Relaxed structures: amorphous Zn54In31Al15 oxide

A learned potential made each cell by melting and quenching, and DFT then relaxed it at 0 K.

A cell of the glass, with its volume free (Al6In14O54Zn24), relaxed in r2SCAN+rVV10:
98
Lattice="10.752 0 0 0 10.752 0 0 0 10.752" pbc="T T T"
Zn 1.679 6.463 0.03
Zn 8.204 10.232 0.01
In 3.752 4.047 0.075
O 0.181 7.73 0.153
O 1.569 10.647 0.399
O 10.066 2.074 1.001
Zn 2.992 1.106 1.104
O 5.517 3.486 1.114
O 8.791 4.959 1.129
O 7.042 6.948 1.146
Zn 6.626 1.94 1.203
In 9.155 7.245 1.211
O 2.393 2.873 1.422
O 2.927 5.643 1.395
O 4.653 8.115 1.413
Zn 0.573 9.295 1.39
O 9.348 9.461 1.462
Zn 4.929 10.065 1.602
In 6.773 4.954 1.864
O 6.738 9.833 2.067
Zn 0.575 2.136 2.349
O 7.561 1.652 2.812
Zn 9.767 4.809 2.829
O 1.67 8.571 2.802
Zn 8.324 10.599 2.778
O 3.77 0.371 2.858
O 10.148 6.662 2.916
In 3.388 7.245 2.853
In 2.378 4.348 2.967
In 6.329 7.976 2.955
O 5.384 5.705 3.298
O 0.438 3.761 3.53
O 7.939 4.403 3.707
Zn 2.313 10.145 3.781
O 0.975 0.995 3.894
O 4.669 8.249 4.126
Al 7.78 2.682 4.183
O 3.573 3.183 4.241
Zn 0.647 7.486 4.154
O 2.23 6.071 4.258
O 7.799 7.659 4.392
In 4.73 1.264 4.484
O 9.153 10.256 4.528
Al 10.283 0.774 4.949
O 9.296 2.242 4.951
O 6.237 2.648 5.047
In 5.185 4.472 4.961
Zn 7.928 5.896 5.056
Zn 1.974 2.26 5.226
Zn 10.402 3.794 5.436
Al 8.793 8.737 5.365
O 5.762 10.489 5.406
O 2.471 9.292 5.465
O 10.322 7.95 5.697
Zn 2.516 5.567 6.123
In 4.454 8.924 6.071
O 3.297 1.224 6.215
O 1.361 3.73 6.337
O 9.289 5.12 6.306
O 0.33 0.687 6.485
O 6.505 5.371 6.466
Zn 7.098 0.219 6.569
O 7.867 9.122 6.835
O 4.155 4.424 6.852
O 3.982 6.946 6.855
Zn 1.974 10.461 6.868
Zn 10.315 6.616 7.073
O 8.072 1.459 7.523
Zn 7.932 4.694 7.612
In 4.031 2.499 7.653
Al 5.132 5.825 7.702
O 1.341 6.125 7.655
Zn 9.886 1.063 7.896
Zn 2.643 7.614 8.103
O 4.202 9.658 8.06
Al 7.523 8.225 8.317
In 1.227 4.057 8.439
O 6.227 7.065 8.448
O 1.56 9.275 8.351
O 5.637 1.719 8.549
O 9.071 7.348 8.539
Al 7.287 2.11 8.947
O 10.645 2.498 8.995
In 10.537 8.693 9.103
O 2.853 3 9.244
O 7.91 3.749 9.197
Zn 5.481 10.584 9.184
O 9.741 10.533 9.43
O 4.707 5.363 9.468
O 6.921 9.27 9.626
Zn 2.895 9.68 9.856
O 3.072 7.669 10.007
O 0.619 4.931 10.22
In 5.219 7.316 10.324
Zn 0.214 1.029 10.388
O 7.486 1.261 10.459
In 9.663 3.704 10.494
O 4.272 0.127 10.732

A cell of the glass, with its volume free (Al7In13O54Zn24), relaxed in r2SCAN+rVV10:
98
Lattice="10.6918 0 0 0 10.6918 0 0 0 10.6918" pbc="T T T"
O 1.306 6.558 0.213
O 3.426 8.586 0.462
O 4.078 5.328 0.642
Zn 3.351 2.229 0.734
O 2.73 0.473 0.839
Zn 4.512 7.165 0.94
O 0.039 9.178 0.889
Zn 8.984 3.348 1.123
O 6.399 7.733 1.066
Zn 1.927 4.959 1.278
Zn 6.738 9.927 1.343
Zn 0.909 0.089 1.376
Zn 9.1 8.128 1.59
O 5.863 0.945 1.659
O 6.185 4.112 1.817
Zn 1.036 7.484 1.955
O 3.223 3.439 2.22
Zn 3.509 9.8 2.214
Al 4.626 4.715 2.45
O 9.972 6.684 2.465
O 7.861 9.069 2.727
O 8.669 2.755 2.83
O 4.815 6.486 2.932
Al 6.311 7.722 2.878
In 6.59 2.425 2.966
O 1.954 5.837 3.018
O 5.225 9.154 3.03
O 0.488 0.628 3.117
O 2.105 8.639 3.121
Zn 10.11 2.009 3.915
O 3.259 0.299 3.999
In 3.128 2.354 3.995
O 4.873 3.81 4.055
O 7.215 6.937 4.207
In 3.208 7.199 4.248
In 9.264 6.907 4.339
Zn 8.314 9.842 4.431
Zn 1.232 4.915 4.542
In 1.266 10.028 4.562
O 6.046 1.375 4.655
O 1.071 2.975 4.727
In 5.099 10.207 4.862
O 8.878 0.924 5.036
O 9.982 8.78 5.105
O 2.858 5.56 5.62
O 10.431 5.738 5.599
O 4.446 8.219 5.617
Zn 6.326 7.55 5.844
O 6.959 9.439 5.887
O 1.957 8.629 6.018
In 7.374 2.029 6.099
O 3.239 2.62 6.129
In 4.591 4.33 6.05
O 8.338 3.822 6.197
O 0.798 0.707 6.253
Al 1.466 2.37 6.486
Zn 9.561 0.021 6.598
O 5.89 5.857 6.709
Al 9.775 4.608 6.808
Zn 0.241 7.994 6.78
O 4.433 10.443 6.916
Al 3.387 8.915 7.079
O 5.833 3.001 7.259
O 0.379 3.527 7.373
Zn 2.36 6.025 7.409
O 7.951 0.772 7.699
Zn 7.217 4.668 7.721
In 4.232 1.706 7.898
O 10.183 9.449 7.91
In 6.485 9.936 8.001
O 3.684 7.467 8.128
Zn 1.094 0.078 8.181
O 9.021 5.367 8.201
Al 5.152 6.477 8.226
O 0.855 6.82 8.226
O 2.134 1.815 8.259
O 3.845 4.984 8.273
O 6.275 7.947 8.41
O 2.457 9.543 8.62
O 5.184 0.354 9.304
Zn 8.533 1.344 9.45
In 0.642 2.848 9.408
O 6.242 5.557 9.379
O 10.453 0.958 9.741
Zn 2.216 7.794 9.656
In 10.285 6.007 9.752
Al 3.733 4.364 9.884
In 9.626 9.473 9.867
O 4.687 2.886 10.025
Zn 7.124 7.253 10.014
Zn 3.642 10.154 10.057
O 7.703 10.25 10.214
O 7.673 2.724 10.416
O 2.196 3.708 10.431
O 8.971 7.5 10.371
Zn 6.1 1.5 10.552
Zn 6.379 4.182 10.643
O 10.246 4.111 10.69

A cell of the glass, with its volume free (Al7In15O58Zn25), relaxed in r2SCAN+rVV10:
105
Lattice="10.8859 0 0 0 10.8859 0 0 0 10.8859" pbc="T T T"
O 10.758 5.974 0.01
O 4.637 8.92 0.094
O 0.952 0.442 0.185
O 6.127 6.289 0.311
O 1.591 8.434 0.276
Al 7.127 10.694 0.672
O 5.868 1.045 0.949
O 8.764 0.403 1.014
Zn 7.014 2.763 1.09
O 5.292 3.942 1.058
Zn 4.113 10.77 1.058
In 3.228 7.645 1.233
Zn 5.967 8.016 1.166
In 1.115 2.155 1.375
Zn 0.55 9.501 1.443
O 2.092 3.974 1.549
O 8.247 4.446 1.547
O 9.795 8.21 1.644
Zn 0.091 6.635 1.821
O 6.994 9.456 1.965
O 3.019 1.39 2.156
In 6.422 5.4 2.292
In 3.871 3.312 2.514
O 4.845 6.927 2.546
O 4.209 9.612 2.639
Al 9.048 0.855 2.669
O 1.876 6.934 2.772
O 10.536 1.833 2.883
O 7.837 2.108 2.917
In 9.403 3.704 3.083
O 0.043 5.107 3.103
O 1.046 10.062 3.229
In 8.458 8.404 3.341
Zn 5.918 10.295 3.514
O 7.548 6.512 3.637
Al 1.714 5.391 3.715
O 5.604 3.961 3.77
In 3.046 10.862 3.809
O 8.992 10.479 3.872
O 2.959 4.27 4.127
Zn 1.204 8.203 4.248
Zn 6.464 2.332 4.27
O 4.994 0.921 4.371
In 4.721 7.784 4.417
O 10.111 7.817 4.586
O 6.524 8.923 4.795
In 0.239 0.359 4.85
Zn 10.184 5.889 4.926
O 2.985 8.776 4.948
O 9.057 4.359 4.989
O 1.25 6.108 5.293
Zn 4.429 4.491 5.395
Zn 7.249 5.723 5.437
O 2.209 0.635 5.561
Zn 8.304 0.108 5.701
O 5.034 6.304 5.85
O 9.827 1.434 5.987
O 7.07 1.536 5.957
O 0.314 9.547 6.196
Al 9.903 8.224 6.361
In 4.976 1.279 6.546
O 8.479 6.924 6.475
In 8.622 3.042 6.558
O 6.897 4.22 6.578
Zn 7.066 8.421 6.673
O 8.698 9.51 6.835
In 2.457 9.645 6.795
O 4.034 3.205 6.899
Zn 1.587 6.267 7.18
O 4.404 10.344 7.282
O 10.825 7.3 7.649
Zn 4.418 6.82 7.695
Zn 9.439 5.936 7.898
O 2.73 7.744 7.901
Zn 10.285 10.338 7.912
Zn 5.89 3.754 8.101
O 9.652 4.015 8.141
O 5.945 8.069 8.182
Al 2.919 3.365 8.29
O 1.866 4.766 8.383
O 5.871 1.803 8.458
O 1.447 10.196 8.545
O 1.83 2.02 8.671
O 9.58 1.058 8.811
Zn 10.848 2.589 8.76
O 5.303 5.428 8.855
Zn 7.67 1.327 9.102
In 5.13 9.783 9.14
Zn 1.136 8.338 9.257
Zn 6.722 6.738 9.352
Al 2.018 0.537 9.612
O 8.52 6.296 9.598
O 10.114 9.183 9.641
O 3.852 3.517 9.818
O 7.026 10.415 9.847
O 3.698 0.4 10.089
O 7.605 3.008 10.142
Zn 4.945 1.955 10.214
Zn 9.971 0.025 10.459
In 9.133 4.427 10.451
In 1.602 4.852 10.538
Al 4.747 5.041 10.542
Zn 9.577 7.629 10.556
O 0.045 3.232 10.686
O 3.312 5.998 10.871

A cell of the glass, with its volume free (Al7In13O54Zn24), relaxed in r2SCAN+rVV10:
98
Lattice="10.6326 0 0 0 10.6326 0 0 0 10.6326" pbc="T T T"
Zn 6.453 0.486 0.189
O 10.17 7.357 0.477
In 4.821 8.608 0.46
O 2.261 5.272 0.661
Zn 9.381 10.454 0.662
Zn 3.149 0.991 0.842
O 2.763 8.306 0.843
O 4.214 2.817 0.962
Zn 0.188 2.856 0.963
Zn 7.964 2.429 1.143
In 7.281 6.157 1.145
O 5.227 6.542 1.141
O 7.087 4.115 1.466
O 9.56 1.493 1.63
O 6.599 1.155 2.067
Al 9.854 7.739 2.167
O 5.807 8.977 2.199
O 9.234 9.391 2.364
O 0.451 3.897 2.532
In 1.603 5.58 2.554
Zn 2.073 8.783 2.562
O 3.286 0.498 2.694
O 8.564 6.643 2.664
In 4.797 2.102 2.959
O 0.733 7.392 3.012
Zn 4.731 6.538 3.061
In 7.325 9.998 3.129
Zn 9.94 0.596 3.375
Zn 7.348 4.144 3.395
Zn 4.527 9.718 3.443
O 1.023 10.18 3.498
O 3.35 5.288 3.713
O 3.613 8.07 3.754
O 6.238 5.785 4.048
Al 2.077 0.995 4.08
O 2.963 2.558 4.188
O 6.024 3.052 4.3
Zn 10.483 3.623 4.308
O 5.276 0.447 4.649
O 8.36 0.565 4.557
O 0.45 1.75 4.73
O 7.208 8.612 4.739
O 8.747 4.318 4.772
In 8.045 6.713 4.774
Al 2.735 4.15 4.893
O 1.141 4.74 5.326
In 0.995 9.067 5.351
O 2.583 0.004 5.478
Zn 6.864 1.578 5.459
Zn 3.943 7.493 5.546
O 9.856 7.682 5.497
In 5.686 4.59 5.77
Al 4.241 0.077 6.029
In 8.448 9.542 6.115
O 2.07 7.585 6.308
Al 10.538 1.367 6.391
O 3.669 4.089 6.414
O 10.361 10.261 6.543
Al 8.509 4.034 6.576
O 7.478 5.636 6.599
In 0.386 6.303 6.632
O 4.622 9.117 6.659
O 6.885 3.176 6.815
O 4.739 6.268 6.882
O 9.225 2.351 6.974
O 7.113 0.291 7.146
O 4.316 1.199 7.393
Zn 2.945 2.496 7.412
O 9.871 4.79 7.502
O 1.125 1.772 7.63
O 7.761 8.254 7.702
Zn 3.418 8.18 7.927
Al 3.648 5.183 8.006
Zn 6.2 9.457 7.958
Zn 7.578 1.878 8.169
In 6.477 6.525 8.245
Zn 0.384 3.448 8.423
O 10.608 7.155 8.57
O 2.483 3.934 8.663
Zn 3.869 0.107 8.834
O 2.354 9.592 8.814
O 2.878 6.598 8.89
Zn 1.033 0.45 9.093
O 5.305 8.167 9.129
O 5.084 4.93 9.183
In 8.967 8.36 9.407
Zn 9.79 5.597 9.602
O 7.903 6.39 9.829
O 10.523 9.793 9.9
O 7.035 2.195 9.97
In 1.336 7.981 9.967
O 10.135 3.805 10.091
O 7.727 9.748 10.424
Zn 5.663 3.515 10.46
Zn 3.844 5.966 10.55
O 4.588 0.029 10.558
O 1.622 1.728 10.606
Zn 2.552 3.518 10.589

A cell of the glass, with its volume free (Al6In14O54Zn24), relaxed in r2SCAN+rVV10:
98
Lattice="10.6963 0 0 0 10.6963 0 0 0 10.6963" pbc="T T T"
Zn 9.59 0.126 0.132
In 0.356 7.868 0.099
O 10.647 4.236 0.183
Zn 6.193 5.266 0.542
Al 3.023 9.834 0.547
O 5.647 2.589 0.608
Zn 7.922 8.098 0.621
O 7.821 10.171 0.612
O 4.028 8.335 0.713
O 10.625 1.517 0.78
O 4.342 5.243 0.901
O 7.943 4.279 1.006
O 1.704 6.617 1.2
Al 4.072 2.109 1.278
O 4.077 0.299 1.4
Zn 9.5 3.022 1.455
O 9.582 7.442 1.519
O 1.55 9.444 1.467
O 6.885 6.751 1.589
Zn 0.751 5.12 1.937
Zn 5.302 7.588 2.176
Zn 0.602 0.317 2.377
Zn 6.606 2.824 2.364
In 7.848 10.643 2.738
O 3.757 2.843 2.814
Zn 4.079 4.843 2.796
In 2.442 7.937 2.784
O 9.774 9.849 2.849
O 8.403 2.036 2.852
O 9.934 4.473 2.918
In 8.088 5.531 2.917
Al 4.852 10.395 2.891
O 6.142 9.16 3.016
Al 9.876 8.126 3.141
O 5.941 1.06 3.205
O 6.169 4.498 3.326
O 2.079 4.894 3.455
O 4.105 6.793 3.501
O 3.435 9.664 3.648
O 0.691 1.691 3.673
O 0.698 7.549 3.838
O 8.53 7.349 3.997
In 2.229 2.906 4.255
In 9.675 2.888 4.382
O 7.826 10.234 4.908
Zn 6.544 0.991 5.078
O 8.365 4.646 5.11
In 1.072 5.854 5.07
In 7.086 8.288 5.082
Zn 6.399 4.253 5.248
Zn 4.403 6.639 5.412
O 0.596 3.791 5.537
Zn 3.591 9.712 5.508
O 4.968 0.282 6.039
O 3.249 2.995 6.048
O 6.559 2.561 6.148
O 5.277 8.294 6.064
O 9.353 1.809 6.19
O 2.708 6.26 6.381
Zn 9.095 10.618 6.353
O 5.312 5.269 6.521
Al 8.917 5.515 6.547
O 10.48 6.288 6.611
Zn 4.736 2.027 6.713
O 7.779 6.879 6.895
O 10.26 9.289 6.995
O 2.594 9.47 7.034
Zn 0.193 2.768 7.06
Zn 8.021 2.571 7.433
In 3.53 4.504 7.438
Zn 5.749 9.801 7.369
Zn 3.027 7.78 7.709
O 9.094 4.232 7.83
O 7.659 10.043 7.78
Zn 6.232 6.282 8.079
In 1.018 10.141 8.231
Zn 0.687 6.039 8.292
In 8.834 8.294 8.258
O 0.772 1.608 8.383
O 4.676 2.73 8.551
O 4.447 6.912 8.789
O 2.06 4.677 8.931
O 7.486 2.047 9.219
O 1.739 7.479 9.21
O 5.242 10.324 9.211
Zn 3.807 1.059 9.283
O 6.614 4.729 9.363
O 9.771 6.665 9.388
Zn 7.115 0.166 9.555
Al 6.082 3.026 9.631
O 7.105 7.775 9.559
O 10.201 9.449 9.701
O 2.498 10.394 9.701
Zn 5.288 8.448 9.838
In 8.82 4.864 9.851
In 1.142 2.766 10.059
In 3.088 6.191 10.323
O 2.973 2.29 10.675

A cell of the glass, with its volume free (Al7In13O53Zn23), relaxed in r2SCAN+rVV10:
96
Lattice="10.7478 0 0 0 10.7478 0 0 0 10.7478" pbc="T T T"
In 2.912 4.532 0.03
In 0.223 1.703 0.176
O 2.379 6.529 0.192
O 10.075 10.276 0.232
O 9.828 7.516 0.278
In 8.273 9.021 0.327
O 4.116 0.215 0.743
O 4.866 4.675 0.739
Zn 5.228 9.35 0.672
Zn 8.716 6.014 0.916
O 1.581 3.365 0.991
Zn 5.694 1.197 1.146
Zn 8.201 2.787 1.126
O 6.863 10.255 1.25
In 5.396 6.665 1.358
O 1.434 0.672 1.52
O 7.333 7.384 1.531
Zn 2.089 7.223 2.001
Zn 2.925 10.053 2.021
O 3.987 8.213 2.086
O 9.3 1.507 2.227
O 7.45 4.161 2.348
Zn 0.711 4.584 2.272
In 10.535 10.254 2.333
O 9.768 5.348 2.377
Zn 2.295 2.052 2.55
O 1.394 8.882 2.732
In 5.479 3.84 2.814
Zn 7.664 0.483 3.039
O 6.026 1.679 3
O 5.114 5.855 3.319
O 1.806 5.85 3.385
Zn 7.7 7.956 3.423
O 8.817 9.52 3.406
O 0.946 3.093 3.534
O 3.637 3.141 3.513
Al 8.556 4.887 3.552
O 3.13 0.309 3.788
Zn 4.168 7.597 3.895
In 10.059 2.089 4.24
O 0.119 0.137 4.405
O 7.978 6.294 4.391
O 5.942 8.266 4.437
In 4.608 1.577 4.621
O 9.002 3.789 4.833
Zn 0.927 6.888 4.764
In 1.87 9.695 4.762
O 8.422 0.889 4.949
In 2.058 3.969 5.028
Zn 6.215 6.234 4.993
Al 9.383 9.941 5.22
O 2.954 7.785 5.383
O 0.059 8.484 5.351
O 5.985 3.241 5.487
O 5.451 0.191 5.832
Al 6.199 9.322 5.822
O 7.92 9.211 6.034
O 0.937 5.427 6.11
O 0.481 2.699 6.152
O 3.47 3.129 6.33
In 7.535 2.11 6.364
O 4.886 5.808 6.351
Zn 9.965 4.277 6.509
Al 4.976 4.059 6.7
Al 4.013 7.322 6.785
O 2.129 10.296 6.814
O 9.985 10.44 7.029
O 5.074 8.681 7.063
Zn 0.538 8.931 7.196
Zn 4.091 10.404 7.237
In 0.718 1.086 7.319
O 8.545 3.415 7.615
Zn 8.204 9.936 7.887
O 7.259 0.827 7.966
In 1.305 5.888 8.146
O 3.097 7.057 8.245
Zn 3.176 2.635 8.262
O 5.303 3.59 8.369
O 10.072 5.309 8.5
O 4.142 0.985 8.64
O 0.389 7.752 8.589
O 2.372 4.255 8.845
Zn 5.966 1.659 9.012
Zn 9.274 7.046 9.037
O 8.048 8.508 9.092
O 1.448 1.414 9.222
Al 8.966 4.097 9.164
Al 3.251 7.697 9.888
Zn 2.877 0.241 9.966
Zn 6.152 4.261 9.999
O 7.851 5.161 10.064
O 2.349 9.159 10.218
O 4.948 7.779 10.347
Zn 0.472 8.726 10.35
O 9.512 3.007 10.42
O 6.561 2.422 10.735
